Relaxed point defects in PdCu2Be6 (I4/mmm)

Each is one defect in a periodic cell, named by the atoms that it adds and removes. Nearby atoms may have rearranged, and its site needn't be the most stable one. Unless it was free, the lattice is the bulk crystal's, which may come from another functional.

One Cu vacancy (Be72Cu23Pd12), relaxed in r2SCAN+rVV10:
107
Lattice="-8.16 5.44 0 8.16 5.44 0 -6.8 -4.08 -11.4384" pbc="T T T"
Pd -6.801 -1.362 -11.397
Pd -4.068 -1.362 -11.399
Pd -12.222 1.352 -11.399
Pd -6.802 6.791 -11.385
Be -5.426 -2.725 -10.01
Be -10.854 -0.021 -10.019
Be -8.179 0.004 -10.013
Be -5.433 0.005 -10.006
Be -2.698 0 -10.019
Be -10.841 2.718 -10.03
Be -8.166 2.712 -10.032
Be -5.433 2.713 -10.021
Be -2.714 2.719 -10.04
Be -0.037 2.714 -10.036
Be -8.189 5.426 -10.025
Be -5.425 5.424 -10.02
Be -6.804 -1.369 -8.864
Be -4.057 -1.366 -8.857
Be -6.803 1.36 -8.851
Be -1.385 1.357 -8.856
Be 1.355 1.356 -8.865
Be -9.521 4.073 -8.853
Be -6.804 4.071 -8.872
Be -4.059 4.068 -8.863
Be -1.365 4.073 -8.855
Be -4.038 6.796 -8.858
Be -9.524 1.354 -8.84
Be -4.056 1.36 -8.849
Cu -8.152 -0.017 -7.576
Cu -5.439 -0.013 -7.58
Cu -2.719 -0.017 -7.562
Cu -10.866 2.728 -7.559
Cu -8.156 2.727 -7.577
Cu -5.437 2.727 -7.583
Cu -2.718 2.728 -7.561
Cu -0.015 2.71 -7.613
Cu 2.738 2.711 -7.618
Cu -8.166 5.437 -7.614
Cu -5.425 5.433 -7.619
Cu -2.713 5.418 -7.562
Be 1.367 1.357 -6.425
Be -4.133 -1.417 -6.274
Be -6.795 1.358 -6.307
Be -4.069 1.352 -6.299
Be -1.298 4.024 -6.269
Be 1.367 4.028 -6.269
Be -9.458 4.127 -6.27
Be -6.793 4.112 -6.265
Be -4.134 4.125 -6.271
Be -4.077 6.792 -6.255
Be -1.362 6.79 -6.295
Be -1.355 1.352 -6.247
Be -2.776 -0.079 -5.117
Be -5.422 0.025 -5.136
Be 0.133 2.57 -5.073
Be 2.6 2.571 -5.076
Be -8.17 2.684 -5.132
Be -5.418 2.682 -5.134
Be -2.778 2.788 -5.118
Be -2.655 5.36 -5.118
Be -0.005 5.464 -5.135
Be -8.026 5.574 -5.08
Be -5.563 5.576 -5.077
Be -2.651 8.226 -5.118
Cu -6.794 4.047 -3.852
Cu 1.367 4.098 -3.852
Cu 1.367 6.793 -3.853
Cu -4.042 1.354 -3.847
Cu -1.419 1.352 -3.848
Cu -1.255 3.991 -3.845
Cu 3.989 3.99 -3.846
Cu -9.416 4.156 -3.844
Cu -4.171 4.155 -3.845
Cu -4.007 6.793 -3.849
Cu -1.386 6.791 -3.847
Be 0.156 2.551 -2.659
Be 2.578 2.552 -2.658
Be -8.005 5.596 -2.665
Be -5.583 5.596 -2.664
Be -2.782 -0.083 -2.589
Be -5.429 2.68 -2.578
Be -2.778 2.79 -2.588
Be -2.646 5.355 -2.586
Be -0.003 5.468 -2.578
Be 2.735 5.466 -2.58
Be -0.002 8.117 -2.578
Be -2.647 8.229 -2.587
Be -1.333 1.352 -1.474
Be -1.271 4.008 -1.452
Be 1.366 4.018 -1.466
Be 4.008 4.008 -1.453
Be -6.795 4.134 -1.463
Be -4.152 4.138 -1.454
Be -4.089 6.792 -1.478
Be -1.271 9.581 -1.452
Be -1.366 6.792 -1.425
Be 1.367 6.79 -1.406
Be 4.098 6.796 -1.427
Be 1.366 1.349 -1.287
Pd -2.72 2.721 -0.041
Pd -2.708 5.426 -0.036
Pd 0.007 5.431 -0.008
Pd 2.723 5.43 -0.013
Pd 5.435 5.426 -0.046
Pd -2.709 8.159 -0.04
Pd 0.006 8.155 -0.017
Pd 2.723 8.156 -0.02
